Relaxed point defects in YMnFeSi2 (I-4m2)

Each is one defect in a periodic cell, named by the atoms that it adds and removes. Nearby atoms may have rearranged, and its site needn't be the most stable one. Unless it was free, the lattice is the bulk crystal's, which may come from another functional.

One Y vacancy (Fe12Mn12Si24Y11, net moment 0.2 μB), relaxed in r2SCAN:
59
Lattice="-5.8504 -5.9266 5.2314 -5.8504 5.9266 -5.2314 0 -15.712 0.1016" pbc="T T T"
Y -5.85 -5.871 -5.151
Y -5.85 2.01 -5.203
Fe -7.799 -5.843 -2.564
Fe -3.901 -5.843 -2.564
Mn -5.85 -3.963 -2.559
Fe -7.817 -1.9 -2.58
Fe -3.883 -1.9 -2.58
Mn -5.85 -0.028 -2.596
Fe -7.806 2.037 -2.616
Fe -3.894 2.037 -2.616
Mn -5.85 -11.788 -2.531
Fe -7.806 -9.756 -2.517
Fe -3.895 -9.756 -2.517
Mn -5.85 -7.903 -2.536
Si -9.753 -5.912 -1.178
Si -5.85 -5.916 -1.173
Si -1.948 -5.912 -1.178
Si -5.85 -1.98 -1.203
Si -9.798 -1.949 -1.192
Si -1.903 -1.949 -1.192
Si -9.776 -13.793 -1.112
Si -5.85 -13.758 -1.125
Si -1.925 -13.793 -1.112
Si -9.761 -9.846 -1.138
Si -5.85 -9.84 -1.138
Si -1.94 -9.846 -1.138
Y -7.802 -7.863 0.049
Y -3.899 -7.863 0.049
Y -7.806 -3.92 0.016
Y -3.894 -3.92 0.016
Y -7.809 0.001 -0.007
Y -3.892 0.001 -0.007
Y -7.808 -11.792 0.083
Y -3.892 -11.792 0.083
Y 0 -7.858 0.05
Si -9.755 -5.861 1.248
Si -5.85 -5.87 1.244
Si -1.946 -5.861 1.248
Si -9.77 -1.897 1.212
Si -5.85 -1.934 1.223
Si -1.931 -1.897 1.212
Si -9.779 -13.754 1.295
Si -1.921 -13.754 1.295
Si -5.85 -13.72 1.306
Si -9.756 -9.796 1.284
Si -5.85 -9.799 1.275
Si -1.945 -9.796 1.284
Fe -5.85 -7.831 2.616
Mn -7.799 -5.949 2.629
Mn -3.902 -5.949 2.629
Fe -5.85 -3.923 2.616
Mn -7.807 -17.75 2.709
Mn -3.894 -17.75 2.709
Fe -5.85 -15.689 2.694
Mn -7.812 -13.823 2.684
Mn -3.889 -13.823 2.684
Fe -5.85 -11.757 2.67
Mn -7.801 -9.875 2.669
Mn -3.9 -9.875 2.669

One Mn vacancy (Fe12Mn11Si24Y12, net moment 3.3 μB), relaxed in r2SCAN:
59
Lattice="-5.8504 -5.9266 5.2314 -5.8504 5.9266 -5.2314 0 -15.712 0.1016" pbc="T T T"
Y -5.85 2.008 -5.202
Y -5.85 -9.789 -5.082
Y -5.85 -5.859 -5.12
Fe -7.86 -9.785 -2.554
Fe -3.84 -9.785 -2.554
Fe -7.83 -5.796 -2.567
Fe -3.87 -5.796 -2.567
Mn -5.85 -3.959 -2.574
Fe -7.805 -1.893 -2.59
Fe -3.896 -1.893 -2.59
Mn -5.85 -0.027 -2.593
Fe -7.815 2.022 -2.602
Fe -3.886 2.022 -2.602
Mn -5.85 -11.804 -2.514
Si -5.85 -5.974 -1.264
Si -9.767 -9.846 -1.152
Si -5.85 -9.759 -1.243
Si -1.933 -9.846 -1.152
Si -9.762 -5.897 -1.182
Si -1.939 -5.897 -1.182
Si -9.749 -1.973 -1.194
Si -5.85 -1.982 -1.206
Si -1.952 -1.973 -1.194
Si -9.764 -13.781 -1.071
Si -5.85 -13.766 -1.121
Si -1.936 -13.781 -1.071
Y -7.799 -7.845 0.002
Y -3.902 -7.845 0.002
Y -7.794 -3.932 0.008
Y -3.907 -3.932 0.008
Y -7.804 -15.708 0.122
Y -3.897 -15.708 0.122
Y -7.799 -11.785 0.068
Y -3.901 -11.785 0.068
Si -5.85 -9.769 1.218
Si -9.748 -5.858 1.249
Si -5.85 -5.87 1.206
Si -1.952 -5.858 1.249
Si -9.734 -1.944 1.238
Si -5.85 -1.947 1.216
Si -1.967 -1.944 1.238
Si -5.85 -13.709 1.309
Si -9.746 -9.77 1.269
Si -1.955 -9.77 1.269
Si -9.838 -13.731 1.388
Si -1.863 -13.731 1.388
Mn -7.773 -9.858 2.642
Mn -3.928 -9.858 2.642
Fe -5.85 -7.811 2.636
Mn -7.789 -5.952 2.633
Mn -3.912 -5.952 2.633
Fe -5.85 -3.921 2.623
Mn -7.773 -17.783 2.733
Mn -3.928 -17.783 2.733
Fe -5.85 -15.692 2.684
Mn -7.818 -13.81 2.679
Mn -3.883 -13.81 2.679
Fe -5.85 -11.734 2.656
Y -5.85 -13.773 5.275

One Fe vacancy (Fe11Mn12Si24Y12, net moment 2.6 μB), relaxed in r2SCAN:
59
Lattice="-5.8504 -5.9266 5.2314 -5.8504 5.9266 -5.2314 0 -15.712 0.1016" pbc="T T T"
Fe -7.776 -5.851 -2.556
Fe -3.924 -5.851 -2.556
Mn -5.85 -3.972 -2.562
Fe -7.794 -1.901 -2.589
Fe -3.906 -1.901 -2.589
Mn -5.85 -0.017 -2.589
Fe -7.786 2.046 -2.623
Fe -3.915 2.046 -2.623
Mn -5.85 -11.822 -2.539
Fe -7.799 -9.763 -2.533
Fe -3.902 -9.763 -2.533
Mn -5.85 -7.906 -2.533
Si -9.741 -5.925 -1.174
Si -5.85 -5.925 -1.152
Si -1.96 -5.925 -1.174
Si -9.744 -1.973 -1.213
Si -5.85 -1.984 -1.21
Si -1.957 -1.973 -1.213
Si -9.746 -13.769 -1.121
Si -5.85 -13.754 -1.115
Si -1.955 -13.769 -1.121
Si -5.85 -9.865 -1.133
Si -9.752 -9.844 -1.147
Si -1.948 -9.844 -1.147
Y -7.795 -3.927 0.026
Y -3.906 -3.927 0.026
Y -7.795 -0.001 -0.001
Y -3.906 -0.001 -0.001
Y -7.802 -11.79 0.081
Y -3.899 -11.79 0.081
Y 0 -11.793 0.076
Y -7.799 -7.873 0.068
Y -3.901 -7.873 0.068
Si -9.769 -5.86 1.243
Si -1.931 -5.86 1.243
Si -9.746 -1.928 1.207
Si -5.85 -1.936 1.23
Si -1.955 -1.928 1.207
Si -9.755 -13.733 1.302
Si -5.85 -13.715 1.311
Si -1.946 -13.733 1.302
Si -9.759 -9.796 1.28
Si -5.85 -9.804 1.277
Si -1.942 -9.796 1.28
Si -5.85 -5.877 1.269
Mn -7.845 -5.95 2.643
Mn -3.856 -5.95 2.643
Fe -5.85 -3.917 2.619
Mn -7.804 -17.746 2.716
Mn -3.897 -17.746 2.716
Fe -5.85 -15.687 2.692
Mn -7.803 -13.821 2.688
Mn -3.898 -13.821 2.688
Fe -5.85 -11.751 2.686
Mn -7.81 -9.897 2.656
Mn -3.891 -9.897 2.656
Y -5.85 -9.851 5.216
Y -5.85 -5.936 5.214
Y -5.85 -13.79 5.28

One Si vacancy (Fe12Mn12Si23Y12, net moment 0.6 μB), relaxed in r2SCAN:
59
Lattice="-5.8504 -5.9266 5.2314 -5.8504 5.9266 -5.2314 0 -15.712 0.1016" pbc="T T T"
Y -5.85 1.98 -5.181
Y -5.85 -9.788 -5.072
Y -5.85 -5.863 -5.116
Y -5.85 -1.949 -5.146
Mn -5.85 -3.963 -2.563
Fe -7.818 -1.913 -2.557
Fe -3.883 -1.913 -2.557
Mn -5.85 -0.048 -2.572
Fe -7.798 2.017 -2.58
Fe -3.902 2.017 -2.58
Mn -5.85 -11.833 -2.476
Fe -7.785 -9.768 -2.503
Fe -3.916 -9.768 -2.503
Mn -5.85 -7.906 -2.514
Fe -7.8 -5.835 -2.538
Fe -3.901 -5.835 -2.538
Si -9.743 -5.916 -1.159
Si -5.85 -5.905 -1.161
Si -1.958 -5.916 -1.159
Si -5.85 -1.998 -1.176
Si -9.75 -13.783 -1.092
Si -5.85 -13.793 -1.091
Si -1.951 -13.783 -1.092
Si -9.744 -9.856 -1.113
Si -1.957 -9.856 -1.113
Si -5.85 -9.842 -1.095
Si -9.739 -1.984 -1.142
Si -1.962 -1.984 -1.142
Y -7.799 -7.851 0.046
Y -3.901 -7.851 0.046
Y -7.8 -15.725 0.136
Y -3.901 -15.725 0.136
Y -7.776 -11.796 0.113
Y -3.925 -11.796 0.113
Y -7.802 -3.94 0.055
Y -3.899 -3.94 0.055
Si -9.747 -13.724 1.332
Si -5.85 -13.732 1.33
Si -1.954 -13.724 1.332
Si -9.704 -9.801 1.313
Si -1.997 -9.801 1.313
Si -9.744 -5.874 1.278
Si -5.85 -5.9 1.268
Si -1.957 -5.874 1.278
Si -5.85 -1.951 1.257
Si -9.753 -1.944 1.269
Si -1.947 -1.944 1.269
Mn -7.651 -9.857 2.637
Mn -4.05 -9.857 2.637
Fe -5.85 -3.926 2.648
Fe -5.85 -15.699 2.735
Mn -7.803 -13.84 2.717
Mn -3.898 -13.84 2.717
Fe -5.85 -11.795 2.728
Fe -5.85 -7.892 2.674
Mn -7.794 -5.979 2.669
Mn -3.906 -5.979 2.669
Mn -7.799 -17.758 2.75
Mn -3.902 -17.758 2.75
